Relaxed structures from a DFT study of these cases:
- an O vacancy near the interface of amorphous SiO2 on amorphous InGaZnO4 (model 2)
- an O vacancy with added N near the interface of amorphous SiO2 on amorphous InGaZnO4 (model 2)

They can include metastable forms and reference structures, such as a clean host or a free molecule. Learned potentials proposed many of the starting structures, and made any amorphous part.

A periodic cell (Ga20In20NO149Si35Zn20, charge +1), relaxed in HSE06:
245
Lattice="11 0 0 0 11 0 0 0 26.7144" pbc="T T T"
O 3.469 9.046 0.127
In 0.038 9.13 0.102
O 7.37 1.647 0.245
Zn 9.299 1.266 0.256
In 8.694 6.289 0.346
N 7.277 3.121 0.383
Zn 10.758 3.686 0.7
O 6.683 6.911 0.83
O 6.759 9.581 0.908
O 9.821 10.575 1.008
Ga 2.649 10.573 1.125
Zn 6.124 0.539 1.217
Zn 2.613 7.553 1.204
O 9.725 7.869 1.381
Zn 2.437 2.612 1.731
O 3.919 6.277 1.722
O 4.372 0.054 1.77
O 1.487 9.249 1.815
O 9.717 2.491 1.934
O 1.091 4.131 2.083
O 9.06 5.323 2.133
O 1.75 0.901 2.193
In 8.394 9.296 2.328
Zn 10.674 0.71 2.502
In 7.867 3.39 2.479
Zn 10.671 6.705 2.621
In 5.668 6.628 2.67
O 3.689 3.411 2.867
O 1.506 6.905 2.946
O 6.613 1.869 3.244
In 2.808 5.247 3.205
Ga 4.642 10.266 3.447
O 7.467 7.595 3.464
O 8.985 10.829 3.543
O 6.723 5.005 3.631
Ga 1.728 8.642 3.645
O 3.612 8.766 3.71
In 0.004 3.546 3.757
O 6.445 10.151 3.758
Ga 8.441 5.895 3.912
Zn 4.837 2.391 3.995
Zn 1.982 0.836 4.335
O 0.211 1.613 4.28
O 9.112 4.042 4.398
O 4.428 6.238 4.445
O 3.94 0.607 4.506
Ga 7.388 0.655 4.469
O 10.013 6.699 4.5
O 0.984 10.018 4.636
O 1.537 4.62 5.046
Zn 10.119 0.089 5.18
Zn 6.927 8.635 5.153
Ga 5.721 5.1 5.35
Ga 3.746 7.705 5.492
O 1.825 7.77 5.548
O 4.559 3.619 5.568
O 8.662 1.344 5.654
O 5.077 8.985 5.981
Ga 2.762 3.614 6.124
In 0.277 6.323 6.15
O 6.668 6.681 6.108
O 8.356 9.555 6.099
O 6.223 0.94 6.222
O 2.366 1.799 6.265
In 9.049 3.236 6.424
O 7.046 4.191 6.413
In 4.367 0.032 6.526
Ga 1.13 9.47 6.481
O 0.029 10.956 6.939
O 9.562 5.283 7.104
O 4 6.664 7.054
Zn 7.909 0.373 7.309
Zn 6.192 2.655 7.305
Ga 7.748 5.761 7.324
O 2.743 9.861 7.262
Ga 0.907 1.485 7.417
O 10.896 3.01 7.41
O 10.898 8.306 7.44
Zn 5.599 7.712 7.518
Ga 9.075 8.813 7.585
O 2.833 4.114 7.875
O 8.068 2.256 8.146
O 1.071 6.074 8.182
O 8.216 7.371 8.321
Ga 2.976 5.945 8.375
O 4.449 0.601 8.584
Zn 10.973 4.497 8.671
O 8.392 10.092 8.786
Zn 3.347 2.513 8.872
O 5.417 3.052 9.019
O 1.674 1.451 9.087
O 7.175 5.252 9.064
O 5.441 8.733 9.063
Ga 0.662 7.811 9.241
In 3.566 9.693 9.181
O 2.57 7.732 9.544
Ga 8.605 2.68 9.837
O 4.161 5.742 9.823
Ga 8.693 6.179 9.82
Ga 5.651 4.64 9.928
O 0.497 9.563 10.043
Zn 9.825 10.559 10.048
O 9.477 4.378 10.145
O 9.969 1.495 10.176
O 10.303 7.077 10.22
In 7.028 8.965 10.323
In 5.275 1.338 10.428
Ga 0.699 1.974 10.53
O 3.702 2.638 10.849
O 1.035 3.785 10.867
O 7.355 2.141 11.12
Ga 3.685 7.06 11.148
O 3.48 10.554 11.058
O 7.859 7.132 11.177
O 6.086 10.634 11.312
O 8.704 9.737 11.538
Ga 2.732 3.886 11.679
In 1.56 10.097 11.741
O 5.93 4.742 11.75
Zn 10.562 4.649 11.93
O 5.277 7.855 11.888
O 0.92 1.088 12.111
O 2.983 5.655 12.247
In 9.636 7.943 12.251
O 2.684 8.244 12.275
In 7.604 0.393 12.465
Zn 6.912 3.38 12.695
O 10.752 6.301 12.822
In 6.673 6.413 12.776
In 4.368 9.626 12.764
Zn 1.446 7.018 13.161
O 0.277 9.06 13.277
O 2.603 3.392 13.448
O 6.165 1.826 13.508
O 10.336 3.446 13.636
O 8.072 4.713 13.566
O 8.142 7.575 13.833
O 2.417 10.463 13.794
O 8.942 0.69 13.888
In 0.953 2.093 13.897
O 5.572 10.467 14.183
In 3.462 5.054 14.27
O 5.267 6.192 14.416
Si 1.106 9.836 14.469
Si 9.166 4.073 14.602
Si 5.598 0.971 14.773
O 0.143 0.043 15.005
O 2.155 6.471 15.05
Si 9.505 10.958 15.174
O 4.152 1.511 15.28
Si 8.141 8.09 15.365
O 8.956 9.467 15.367
O 8.302 3.004 15.465
O 4.003 8.201 15.612
O 1.634 2.431 15.743
Si 5.282 7.212 15.709
O 1.407 8.878 15.726
O 9.843 4.994 15.777
O 6.574 8.134 15.798
Si 2.493 7.734 16.018
O 6.593 1.12 16.058
Si 3.151 2.391 16.166
O 3.858 3.966 16.172
O 9.174 0.761 16.529
Si 7.971 1.831 16.515
O 8.821 7.203 16.509
O 5.087 6.198 16.957
Si 9.36 5.812 17.089
Si 4.622 4.735 17.436
O 2.492 7.457 17.593
O 3.142 1.96 17.713
O 5.87 3.873 17.907
O 8.198 5.04 17.908
O 7.931 2.401 18.029
O 10.493 6.158 18.19
O 0.706 0.837 18.456
Si 7.364 3.817 18.527
O 3.593 4.859 18.648
Si 2.002 1.789 18.833
Si 2.519 7.927 19.132
O 1.402 3.207 19.317
O 2.911 9.477 19.325
O 9.818 9.824 19.276
Si 10.821 0.084 19.593
Si 10.816 6.564 19.724
O 1.085 7.55 19.747
O 2.855 1.062 20.013
O 3.603 7.099 19.979
O 7.337 3.895 20.147
Si 3.759 5.514 20.123
O 9.918 1.141 20.447
O 0.102 5.183 20.542
O 9.667 7.453 20.47
Si 2.518 10.554 20.476
Si 9.28 9.019 20.611
O 0.926 10.48 20.622
Si 1.252 4.043 20.688
O 5.237 5.329 20.679
O 2.639 4.811 21.042
O 7.691 9.083 20.98
Si 6.328 4.358 21.318
O 0.973 2.949 21.841
Si 9.445 0.571 21.894
O 9.828 9.951 21.881
O 3.168 10.258 21.898
O 5.569 3.107 21.985
O 7.83 0.528 22.072
O 5.666 9.946 22.334
Si 7.254 10.004 22.264
O 7.033 5.201 22.496
O 10.131 1.483 23.036
Si 4.324 10.562 22.956
Si 0.492 2.348 23.243
O 4.552 1.114 23.262
Si 5.042 2.611 23.415
O 9.331 4.731 23.607
Si 7.956 5.55 23.735
O 8.48 7.069 23.716
O 7.814 9.541 23.724
O 3.776 3.481 23.984
O 1.496 1.39 24.087
O 0.624 6.182 24.218
O 0.434 3.598 24.263
O 3.918 9.916 24.361
O 6.247 2.765 24.51
Si 10.625 4.941 24.539
Si 8.758 8.484 24.475
O 3.039 7.471 24.692
O 10.213 8.918 24.907
O 7.226 5.142 25.194
Si 1.826 6.555 25.256
Si 3.929 8.67 25.356
Si 3.43 3.848 25.523
O 5.487 8.215 25.517
Si 1.416 1.456 25.714
O 2.469 5.116 25.706
Si 6.405 3.775 25.774
O 8.046 8.094 25.921
O 10.127 5.054 26.107
O 2.631 2.55 26.25
O 4.867 4.131 26.229
O 0.018 2.025 26.304
O 1.685 10.976 26.282
O 1.194 7.291 26.544
Si 6.595 8.284 26.662

A periodic cell (Ga20In20NO149Si35Zn20, net moment 1 μB), relaxed in HSE06:
245
Lattice="11 0 0 0 11 0 0 0 26.7144" pbc="T T T"
In 8.362 5.659 0.049
O 6.949 1.348 0.064
In 0.006 9.055 0.08
O 3.544 9.086 0.121
Zn 9.019 1.137 0.184
Zn 10.709 3.512 0.623
N 7.218 3.866 0.561
O 6.735 6.847 0.735
Zn 5.885 0.064 0.941
O 6.829 9.412 0.924
O 9.756 10.568 0.992
Ga 2.553 10.55 1.107
Zn 2.694 7.593 1.227
O 9.807 7.89 1.365
O 9.463 2.407 1.718
Zn 2.34 2.593 1.741
O 3.998 6.292 1.718
O 4.241 0.038 1.806
O 1.484 9.192 1.811
O 0.983 4.075 2.029
O 9.104 5.359 2.08
O 1.642 0.877 2.151
Zn 10.738 6.548 2.334
In 8.528 9.246 2.284
Zn 10.548 0.778 2.427
In 7.874 3.432 2.629
In 5.759 6.685 2.607
O 1.516 6.849 2.942
O 3.532 3.377 2.963
In 2.881 5.294 3.21
O 6.595 2.022 3.435
O 7.486 7.66 3.46
Ga 4.558 10.289 3.491
O 8.924 10.837 3.545
Ga 1.643 8.607 3.638
O 6.771 5.103 3.664
O 3.536 8.784 3.74
In 0.089 3.657 3.842
Ga 8.516 6 3.807
O 6.352 10.201 3.788
Zn 4.796 2.422 4.035
O 0.149 1.671 4.206
Zn 1.904 0.843 4.269
O 9.151 4.058 4.385
O 4.453 6.291 4.43
O 10.087 6.715 4.432
O 3.853 0.645 4.52
Ga 7.354 0.669 4.453
O 0.921 10.028 4.615
Zn 10.092 0.129 5.141
O 1.551 4.676 5.089
Zn 6.883 8.692 5.13
Ga 5.741 5.167 5.34
Ga 3.716 7.74 5.47
O 1.788 7.805 5.549
O 4.559 3.69 5.595
O 8.623 1.35 5.664
O 5.029 9.027 5.991
Ga 2.769 3.654 6.148
In 0.251 6.373 6.125
O 8.304 9.577 6.117
O 6.635 6.737 6.152
O 6.169 0.97 6.273
O 2.335 1.849 6.27
In 9.012 3.254 6.399
O 7.045 4.234 6.416
In 4.313 0.075 6.532
Ga 1.096 9.508 6.465
O 0.001 0.001 6.915
O 3.948 6.705 7.046
O 9.546 5.321 7.1
Zn 7.862 0.395 7.303
Zn 6.161 2.7 7.288
Ga 7.736 5.802 7.33
O 2.693 9.906 7.277
Ga 0.882 1.52 7.411
O 10.858 3.036 7.39
O 10.871 8.351 7.449
Zn 5.549 7.752 7.51
Ga 9.048 8.846 7.586
O 2.808 4.142 7.906
O 8.047 2.287 8.144
O 1.046 6.114 8.175
Ga 2.95 5.978 8.377
O 8.215 7.402 8.35
O 4.403 0.631 8.604
Zn 10.924 4.546 8.611
O 8.371 10.124 8.797
Zn 3.322 2.53 8.886
O 5.4 3.083 9.017
O 1.639 1.483 9.089
O 7.173 5.274 9.073
O 5.415 8.752 9.073
Ga 0.643 7.835 9.233
In 3.541 9.716 9.181
O 2.551 7.754 9.553
Ga 8.598 2.71 9.822
O 4.153 5.774 9.821
Ga 8.69 6.202 9.827
Ga 5.64 4.67 9.924
Zn 9.818 10.585 10.041
O 9.48 4.403 10.139
O 0.485 9.585 10.051
O 9.95 1.52 10.196
O 10.303 7.095 10.239
In 7.029 8.985 10.301
In 5.282 1.365 10.412
Ga 0.681 1.998 10.542
O 3.7 2.647 10.861
O 1.039 3.794 10.907
O 7.35 2.167 11.11
Ga 3.675 7.079 11.149
O 3.467 10.563 11.066
O 7.852 7.155 11.183
O 6.087 10.655 11.297
O 8.706 9.751 11.536
Ga 2.738 3.898 11.694
In 1.552 10.107 11.748
O 5.92 4.762 11.751
Zn 10.568 4.678 11.922
O 5.267 7.869 11.894
O 0.915 1.097 12.117
O 2.985 5.67 12.255
In 9.634 7.96 12.252
O 2.676 8.256 12.282
In 7.614 0.414 12.442
Zn 6.911 3.4 12.682
O 10.748 6.317 12.838
In 6.667 6.434 12.773
In 4.368 9.642 12.757
Zn 1.44 7.038 13.178
O 0.284 9.065 13.299
O 6.187 1.834 13.496
O 2.617 3.41 13.465
O 10.337 3.453 13.621
O 8.074 4.725 13.561
O 8.142 7.583 13.835
O 2.427 10.474 13.801
O 8.951 0.679 13.875
In 0.958 2.112 13.895
O 5.576 10.476 14.175
In 3.468 5.082 14.276
O 5.278 6.212 14.423
Si 1.121 9.848 14.483
Si 9.171 4.079 14.589
Si 5.61 0.982 14.756
O 0.154 0.056 15.005
O 2.164 6.497 15.068
O 4.165 1.539 15.241
Si 9.517 10.955 15.163
O 8.311 3.003 15.448
Si 8.155 8.09 15.369
O 8.982 9.46 15.368
O 4.02 8.222 15.62
O 1.643 2.442 15.741
Si 5.295 7.229 15.718
O 1.428 8.902 15.748
O 9.859 4.993 15.762
O 6.591 8.146 15.812
O 6.599 1.123 16.045
Si 2.513 7.756 16.041
Si 3.167 2.406 16.143
O 3.865 3.984 16.165
O 9.18 0.757 16.514
Si 7.981 1.83 16.498
O 8.835 7.194 16.505
O 5.092 6.214 16.961
Si 9.393 5.809 17.083
Si 4.652 4.737 17.429
O 2.533 7.477 17.613
O 3.183 1.943 17.678
O 5.921 3.878 17.835
O 8.246 5.031 17.912
O 7.955 2.391 18.01
O 10.547 6.159 18.159
O 0.764 0.785 18.412
Si 7.392 3.807 18.509
O 3.655 4.827 18.665
Si 2.039 1.761 18.795
Si 2.567 7.906 19.169
O 9.874 9.777 19.247
O 1.431 3.178 19.27
O 2.976 9.448 19.39
Si 10.865 0.048 19.555
Si 10.857 6.541 19.708
O 1.126 7.527 19.76
O 2.906 1.054 19.972
O 3.64 7.052 19.998
O 7.342 3.852 20.114
Si 3.807 5.466 20.152
O 9.94 1.132 20.344
O 9.699 7.428 20.43
O 0.144 5.144 20.495
Si 2.563 10.568 20.494
Si 9.306 8.991 20.593
O 0.969 10.489 20.612
Si 1.28 3.994 20.658
O 5.271 5.289 20.729
O 2.67 4.749 21.035
O 7.719 9.052 20.957
Si 6.491 4.459 21.351
Si 9.412 0.591 21.785
O 1.004 2.873 21.786
O 9.836 9.982 21.823
O 7.794 0.536 21.899
O 3.206 10.366 21.931
O 5.833 3.27 22.216
O 7.379 5.46 22.215
Si 7.274 10.008 22.221
O 5.686 9.878 22.305
O 10.052 1.527 22.927
Si 4.403 10.579 22.968
Si 0.471 2.274 23.177
O 4.782 1.113 23.257
O 9.638 4.991 23.396
O 8.831 7.397 23.36
Si 5.245 2.616 23.544
Si 8.274 5.874 23.492
O 7.869 9.718 23.709
O 1.381 1.22 24.022
O 3.914 3.364 24.143
O 0.489 3.493 24.219
O 0.951 6.02 24.282
Si 8.888 8.647 24.388
O 3.943 9.913 24.352
Si 10.793 4.905 24.494
O 6.396 2.725 24.687
O 3.232 7.368 24.791
O 7.54 5.619 24.873
O 10.317 9.158 24.858
Si 2.071 6.399 25.384
Si 4.028 8.667 25.364
O 5.602 8.303 25.474
Si 1.2 1.283 25.647
Si 3.436 3.531 25.673
O 8.184 8.144 25.788
O 2.779 4.984 25.893
O 10.241 4.913 26.036
O 10.779 1.841 26.17
O 2.354 2.395 26.232
Si 6.303 2.786 26.302
O 1.544 10.835 26.266
O 4.731 3.15 26.619
O 1.333 7.168 26.591
Si 6.771 8.196 26.552

A periodic cell (Ga20In20NO149Si35Zn20, charge -1), relaxed in HSE06:
245
Lattice="11 0 0 0 11 0 0 0 26.7144" pbc="T T T"
O 3.727 9.132 0.014
In 10.863 9.247 0.105
Zn 8.999 1.591 0.277
N 7.628 3.113 0.411
Zn 5.264 10.441 0.487
O 6.742 6.523 0.637
Zn 10.859 3.707 0.7
O 9.537 10.834 0.904
O 6.585 9.06 0.962
Zn 2.676 7.734 1.187
Ga 2.375 10.74 1.294
O 9.801 8.192 1.527
O 3.95 6.422 1.71
Zn 2.429 2.674 1.767
O 1.448 9.268 1.814
O 4.072 0.015 1.89
O 9.064 5.377 2.011
O 9.834 2.618 2.086
O 1.143 4.217 2.082
In 8.3 9.414 2.238
O 1.508 1.056 2.289
Zn 10.624 6.703 2.343
Zn 10.472 0.782 2.478
In 5.758 6.688 2.542
In 7.913 3.385 2.604
O 1.445 6.929 2.927
O 3.624 3.464 2.967
In 2.821 5.359 3.167
O 7.435 7.652 3.431
Ga 4.564 10.306 3.515
O 6.636 2.084 3.55
O 6.744 5.08 3.604
O 8.936 10.903 3.552
In 0.03 3.599 3.742
Ga 1.614 8.636 3.659
Ga 8.486 5.986 3.765
O 3.505 8.817 3.783
O 6.377 10.212 3.775
Zn 4.818 2.456 4.045
Zn 1.908 0.901 4.381
O 9.14 4.121 4.411
O 4.436 6.295 4.418
O 10.029 6.752 4.425
O 3.864 0.677 4.545
Ga 7.348 0.687 4.504
O 0.199 1.749 4.535
O 0.916 10.057 4.644
O 1.537 4.685 5.093
Zn 6.885 8.665 5.111
Zn 10.101 0.143 5.185
Ga 5.743 5.169 5.292
Ga 3.712 7.747 5.458
O 4.575 3.697 5.643
O 1.767 7.809 5.564
O 8.625 1.341 5.718
O 5.034 9.041 5.985
Ga 2.766 3.688 6.149
In 0.251 6.335 6.065
O 6.631 6.738 6.139
O 8.293 9.576 6.103
O 6.17 0.965 6.296
O 2.421 1.861 6.386
In 9.042 3.262 6.383
O 7.061 4.247 6.391
In 4.301 0.094 6.547
Ga 1.091 9.498 6.485
O 0.007 10.987 6.975
O 9.556 5.333 7.121
O 3.936 6.737 7.052
Zn 7.85 0.417 7.335
Zn 6.148 2.736 7.25
Ga 7.736 5.801 7.309
O 2.696 9.898 7.288
Ga 0.884 1.526 7.414
O 10.84 3.025 7.465
Zn 5.552 7.765 7.493
O 10.857 8.353 7.462
Ga 9.041 8.846 7.565
O 2.796 4.163 7.92
O 8.035 2.312 8.149
O 1.045 6.134 8.174
O 8.198 7.413 8.349
Ga 2.948 5.991 8.374
O 4.412 0.614 8.623
Zn 10.929 4.572 8.609
O 8.368 10.126 8.793
Zn 3.312 2.525 8.863
O 5.393 3.086 9
O 1.636 1.471 9.108
O 7.172 5.274 9.063
O 5.415 8.732 9.083
Ga 0.634 7.825 9.218
In 3.546 9.705 9.182
O 2.548 7.755 9.572
Ga 8.603 2.723 9.814
O 4.156 5.778 9.822
Ga 8.683 6.202 9.812
Ga 5.638 4.668 9.91
Zn 9.834 10.586 10.011
O 0.48 9.569 10.063
O 9.933 1.517 10.232
O 9.474 4.411 10.157
O 10.3 7.086 10.241
In 7.045 8.991 10.276
In 5.293 1.369 10.397
Ga 0.673 1.995 10.545
O 3.709 2.646 10.855
O 1.035 3.785 10.929
O 7.351 2.173 11.105
Ga 3.672 7.079 11.145
O 3.471 10.55 11.072
O 7.852 7.158 11.177
O 6.098 10.654 11.294
O 8.72 9.749 11.523
Ga 2.742 3.888 11.686
O 5.925 4.758 11.744
In 1.556 10.101 11.746
Zn 10.559 4.678 11.919
O 5.262 7.857 11.907
O 0.916 1.089 12.121
In 9.642 7.957 12.233
O 2.983 5.663 12.252
O 2.678 8.249 12.296
In 7.646 0.422 12.408
Zn 6.909 3.395 12.678
In 4.38 9.637 12.748
O 10.744 6.312 12.846
In 6.671 6.433 12.759
Zn 1.442 7.024 13.166
O 0.285 9.061 13.301
O 6.208 1.817 13.496
O 2.635 3.399 13.463
O 10.344 3.438 13.627
O 8.077 4.709 13.571
O 8.152 7.571 13.832
O 2.429 10.475 13.805
O 8.945 0.649 13.884
In 0.974 2.105 13.89
O 5.567 10.459 14.187
In 3.484 5.076 14.26
O 5.294 6.197 14.424
Si 1.127 9.839 14.481
Si 9.177 4.06 14.592
Si 5.621 0.966 14.749
O 0.16 0.042 15.016
O 2.174 6.48 15.059
O 4.18 1.538 15.232
Si 9.524 10.931 15.167
Si 8.169 8.068 15.367
O 9.004 9.432 15.383
O 8.32 2.982 15.452
O 4.033 8.204 15.62
O 1.657 2.432 15.741
Si 5.31 7.215 15.716
O 1.441 8.887 15.743
O 9.868 4.966 15.77
O 6.605 8.133 15.813
O 6.603 1.103 16.046
Si 2.523 7.738 16.029
Si 3.182 2.401 16.136
O 3.88 3.979 16.156
O 9.184 0.732 16.519
Si 7.986 1.806 16.497
O 8.839 7.164 16.507
O 5.115 6.201 16.962
Si 9.402 5.783 17.089
Si 4.667 4.724 17.422
O 2.54 7.445 17.599
O 3.209 1.94 17.672
O 5.931 3.86 17.833
O 8.258 5.004 17.922
O 7.961 2.364 18.01
O 10.557 6.135 18.165
O 0.794 0.777 18.397
Si 7.4 3.779 18.513
O 3.661 4.814 18.652
Si 2.071 1.745 18.793
Si 2.591 7.882 19.151
O 9.902 9.771 19.234
O 1.465 3.157 19.284
O 3.001 9.425 19.355
Si 10.897 0.037 19.54
Si 10.882 6.516 19.712
O 1.158 7.494 19.755
O 2.938 1.021 19.96
O 3.675 7.041 19.978
O 7.351 3.808 20.116
Si 3.832 5.454 20.137
O 10.002 1.124 20.354
O 9.736 7.418 20.431
O 0.17 5.119 20.5
Si 2.59 10.532 20.474
Si 9.349 8.985 20.588
O 0.997 10.451 20.58
Si 1.316 3.976 20.671
O 5.3 5.268 20.69
O 7.762 9.063 20.927
O 2.698 4.749 21.031
Si 6.512 4.451 21.346
Si 9.49 0.577 21.802
O 1.071 2.853 21.802
O 9.887 9.96 21.824
O 7.876 0.545 21.906
O 3.201 10.301 21.919
O 7.416 5.497 22.14
O 5.716 9.986 22.144
O 5.859 3.3 22.249
Si 7.307 10.027 22.182
O 10.145 1.496 22.945
Si 4.439 10.6 22.894
O 4.68 1.16 23.153
Si 0.536 2.288 23.211
O 9.612 4.963 23.395
O 8.845 7.382 23.392
Si 8.262 5.867 23.465
Si 5.24 2.612 23.558
O 7.816 9.67 23.678
O 1.445 1.288 24.116
O 3.94 3.41 24.166
O 0.515 3.543 24.2
O 0.892 6.075 24.283
O 4.137 9.859 24.277
Si 8.851 8.645 24.414
Si 10.773 4.928 24.493
O 6.382 2.591 24.688
O 3.16 7.409 24.692
O 7.454 5.572 24.794
O 10.264 9.228 24.861
Si 4.112 8.586 25.258
Si 2.022 6.471 25.371
O 5.623 8.017 25.38
Si 1.275 1.424 25.739
Si 3.533 3.66 25.71
O 8.183 8.136 25.816
O 2.757 5.067 25.875
O 10.217 4.936 26.026
O 10.898 2.039 26.292
O 2.488 2.475 26.31
Si 6.228 2.5 26.327
O 1.545 10.954 26.365
Si 6.76 7.912 26.514
O 4.859 3.428 26.621
O 1.325 7.283 26.568
O 6.127 0.965 26.673
In 8.168 5.127 26.659

A periodic cell (Ga20In20NO149Si35Zn20, charge +3), relaxed in HSE06:
245
Lattice="11 0 0 0 11 0 0 0 26.7144" pbc="T T T"
O 3.473 9.049 0.108
In 0.039 9.066 0.102
Zn 9.378 1.135 0.241
In 8.756 6.308 0.462
Zn 10.674 3.65 0.813
O 6.694 6.824 0.823
O 6.766 9.501 0.785
Zn 5.905 0.233 0.851
O 9.806 10.495 1.043
Ga 2.576 10.543 1.133
Zn 2.644 7.545 1.225
O 9.743 7.864 1.447
O 3.975 6.274 1.714
O 4.302 0.064 1.753
O 9.403 2.442 1.767
Zn 2.369 2.591 1.812
O 1.476 9.198 1.827
O 1.689 0.871 2.183
O 1.013 4.074 2.159
O 9.075 5.306 2.24
In 8.388 9.337 2.361
Zn 10.634 0.711 2.56
In 5.703 6.646 2.698
Zn 10.723 6.684 2.679
O 3.682 3.418 2.85
In 8.068 3.379 3.038
O 1.558 6.883 2.966
In 2.891 5.274 3.241
O 6.63 1.974 3.37
O 7.473 7.665 3.451
Ga 4.64 10.296 3.458
O 8.98 10.886 3.56
O 6.812 5.064 3.726
Ga 1.743 8.633 3.682
O 3.63 8.783 3.697
O 6.455 10.195 3.706
Zn 4.818 2.426 4.031
In 0.222 3.629 4.037
Ga 8.464 6.053 3.993
O 0.191 1.639 4.249
Zn 1.963 0.826 4.392
O 4.479 6.271 4.447
O 3.943 0.634 4.512
Ga 7.359 0.675 4.548
O 10.052 6.795 4.545
O 9.29 4.119 4.56
O 0.985 10.031 4.637
O 1.668 4.703 5.116
Zn 10.071 0.088 5.238
Zn 6.942 8.697 5.184
Ga 5.742 5.155 5.426
Ga 3.771 7.733 5.515
O 4.588 3.665 5.584
O 1.857 7.797 5.562
O 8.675 1.434 5.669
O 5.104 9.016 5.971
O 6.731 6.734 6.09
O 8.414 9.601 6.074
O 6.253 0.944 6.238
O 2.355 1.854 6.239
Ga 2.829 3.654 6.213
In 0.25 6.416 6.272
O 7.07 4.224 6.445
Ga 1.148 9.509 6.498
In 4.394 0.049 6.553
In 9.1 3.284 6.582
O 0.059 0.005 6.935
O 4.075 6.649 7.036
O 9.574 5.346 7.135
Zn 6.225 2.688 7.347
O 2.77 9.885 7.26
Zn 7.944 0.434 7.371
Ga 0.938 1.519 7.448
Ga 7.776 5.813 7.352
O 10.912 8.344 7.444
O 10.984 3.085 7.458
Zn 5.642 7.745 7.54
Ga 9.076 8.859 7.609
O 2.869 4.15 7.951
O 8.087 2.29 8.2
O 1.115 6.103 8.221
O 8.204 7.425 8.339
Ga 3.028 6.013 8.401
O 4.472 0.642 8.588
O 8.416 10.143 8.782
Zn 3.387 2.524 8.917
Zn 0.185 4.463 8.87
O 5.443 3.075 9.048
O 5.463 8.796 9.05
O 1.718 1.449 9.098
O 7.215 5.268 9.072
In 3.581 9.735 9.203
Ga 0.693 7.846 9.277
O 2.607 7.762 9.524
O 4.241 5.81 9.813
Ga 8.732 6.181 9.838
Ga 8.628 2.691 9.91
Ga 5.693 4.665 9.95
O 0.516 9.595 10.041
Zn 9.812 10.559 10.1
O 10 1.498 10.157
O 9.496 4.383 10.193
O 10.322 7.1 10.214
In 6.99 8.928 10.401
In 5.302 1.358 10.469
Ga 0.725 1.955 10.538
O 1.044 3.802 10.79
O 3.717 2.644 10.875
O 3.486 10.583 11.07
O 7.367 2.131 11.156
Ga 3.738 7.071 11.165
O 7.882 7.108 11.198
O 6.078 10.638 11.332
O 8.687 9.723 11.553
Ga 2.729 3.894 11.676
O 5.942 4.74 11.766
In 1.572 10.105 11.752
O 5.33 7.883 11.88
Zn 10.545 4.631 11.97
O 0.934 1.097 12.121
O 3.012 5.655 12.225
In 9.64 7.941 12.28
O 2.716 8.246 12.259
In 7.572 0.366 12.527
Zn 6.907 3.373 12.728
O 10.775 6.3 12.806
In 6.699 6.396 12.807
In 4.368 9.637 12.783
Zn 1.468 7.014 13.138
O 0.296 9.058 13.262
O 2.545 3.41 13.434
O 6.133 1.829 13.525
O 10.332 3.441 13.634
O 8.077 4.712 13.568
O 8.154 7.566 13.848
O 2.433 10.45 13.796
O 8.966 0.688 13.882
In 0.935 2.081 13.921
O 5.598 10.463 14.183
In 3.461 5.036 14.268
O 5.259 6.189 14.41
Si 1.118 9.826 14.468
Si 9.162 4.063 14.607
Si 5.587 0.964 14.793
O 0.156 0.035 14.996
O 2.153 6.465 15.006
Si 9.519 10.948 15.171
O 4.141 1.484 15.314
O 8.294 2.98 15.442
Si 8.144 8.086 15.379
O 8.957 9.464 15.358
O 3.997 8.189 15.622
Si 5.277 7.2 15.713
O 1.402 8.864 15.719
O 1.62 2.399 15.761
O 9.83 4.98 15.783
O 6.575 8.114 15.805
Si 2.482 7.711 15.995
O 6.601 1.093 16.059
Si 3.132 2.366 16.194
O 3.818 3.95 16.163
O 9.193 0.752 16.525
Si 7.979 1.808 16.499
O 8.842 7.211 16.521
O 5.075 6.175 16.95
Si 9.326 5.797 17.088
Si 4.589 4.718 17.421
O 2.438 7.383 17.558
O 3.12 1.956 17.748
O 5.819 3.817 17.869
O 8.117 5.041 17.852
O 7.935 2.388 18.005
O 10.431 6.088 18.229
O 0.673 0.836 18.476
Si 7.321 3.792 18.46
O 3.562 4.859 18.635
Si 1.98 1.771 18.866
Si 2.438 7.917 19.072
O 2.806 9.478 19.212
O 9.757 9.82 19.288
O 1.39 3.188 19.368
Si 10.773 0.075 19.592
Si 10.769 6.548 19.738
O 1.009 7.565 19.706
O 2.815 1.013 20.049
O 3.518 7.13 19.96
O 7.279 3.849 20.081
Si 3.726 5.554 20.087
Si 2.452 10.486 20.43
O 9.877 1.135 20.459
O 9.621 7.436 20.495
O 0.104 5.194 20.589
O 5.241 5.449 20.592
Si 9.238 9.005 20.619
O 0.864 10.452 20.628
Si 1.254 4.055 20.716
O 2.656 4.815 21.047
O 7.65 9.066 21.007
Si 6.23 4.351 21.176
O 5.28 3.154 21.729
O 3.12 10.037 21.816
Si 9.403 0.563 21.898
O 0.976 2.98 21.898
O 9.773 9.94 21.904
O 7.789 0.523 22.111
Si 7.228 9.992 22.283
O 6.999 5.062 22.405
O 5.641 9.961 22.362
Si 4.224 10.48 22.871
O 4.26 1.082 23.023
O 10.075 1.491 23.043
Si 4.752 2.572 23.108
Si 0.446 2.331 23.252
O 9.313 4.702 23.6
Si 7.941 5.52 23.578
O 8.411 7.047 23.585
O 7.776 9.52 23.762
O 3.617 3.461 23.893
O 1.421 1.333 24.093
O 6.058 2.688 24.125
O 0.383 3.541 24.333
O 0.571 6.124 24.294
O 3.906 9.905 24.342
Si 8.733 8.416 24.427
Si 10.57 4.884 24.587
O 2.976 7.452 24.692
O 10.178 8.828 24.92
O 7.107 5.039 24.997
Si 6.185 3.759 25.283
Si 1.8 6.51 25.287
Si 3.892 8.644 25.329
Si 3.318 3.746 25.459
O 5.437 8.114 25.486
Si 1.36 1.386 25.713
O 2.487 5.078 25.726
O 8.024 7.928 25.858
O 4.841 3.92 26.126
O 10.01 4.971 26.144
O 2.592 2.464 26.22
O 7.355 2.712 26.226
O 1.602 10.898 26.277
O 0.004 1.992 26.364
O 1.192 7.226 26.596
Si 6.58 8.151 26.593
N 7.358 1.581 26.696
